LiAg2SO4F (P-42m)

This crystal was built from Ag3SO4F (P-43m; itself a constructed crystal) by replacing 33.3% of the Ag by Li in an ordered pattern.

Method
We optimised the atoms and lattice with plane-wave HSE06 in our DFT code, keeping the symmetry. For comparison we relaxed it with r2SCAN (our DFT code) and the hybrid HSE03+SOC (our DFT code).

Computing times, on virtual CPUs of a shared AMD EPYC server
Method | k-points | One run
HSE06 (our DFT code) | 5×5×5 | 59 s on 2 CPUs
r2SCAN (our DFT code) | 5×5×5 | 25 s on 1 CPU
MS-B86bl (VASP) | 5×5×5 | not given
TPSS (VASP) | 5×5×5 | not given
HSE03+SOC (our DFT code) | 4×4×4 | 1.8 min on 4 CPUs
One run is the wall time to compute the 9-atom cell from scratch, at fixed geometry with those k-points, plus any analysis of its bands, orbitals and charges, which differs between methods. Semilocal runs correct the energies, forces and stresses of HSE03+SOC (our DFT code) for a coarse k-mesh, and a single run's time leaves them out.

A machine-learned potential finds that this structure, once disturbed, distorts and gains at least 31 meV per atom. The formation energy's elemental references include the S8 molecule. HSE03 is the screened hybrid HSE with about the range that was first printed for it, which is shorter than HSE06's.

Structure
data_LiAg2SO4F
_symmetry_space_group_name_H-M 'P-42m'
_symmetry_Int_Tables_number 111
_cell_length_a 4.611
_cell_length_b 4.611
_cell_length_c 5.59
_cell_angle_alpha 90
_cell_angle_beta 90
_cell_angle_gamma 90
loop_
_atom_site_label
_atom_site_fract_x
_atom_site_fract_y
_atom_site_fract_z
O1 0.1876 0.8124 0.1492
F1 0.5 0.5 0.5
S1 0 0 0
Li1 0.5 0.5 0
Ag1 0 0.5 0.5

Properties
Property | Method and value
Band gap (eV) | HSE06 gives 2.98, r2SCAN gives 1.58, HSE03+SOC gives 2.64
Formation energy (eV/atom) | HSE06 gives −1.325, r2SCAN gives −1.391
Volume per atom (Å³) | HSE06 gives 13.21, r2SCAN gives 12.82, HSE03+SOC gives 13.21
Harmonic-mean electron mass (m_e) | r2SCAN gives 0.497, HSE03+SOC gives 0.514
Harmonic-mean hole mass (m_e) | r2SCAN gives 1.30, HSE03+SOC gives 1.29

In HSE06 the gap is indirect.

Stability
At 0 K, HSE06 finds it unstable, with imaginary vibration at the zone centre (down to 135i cm⁻¹).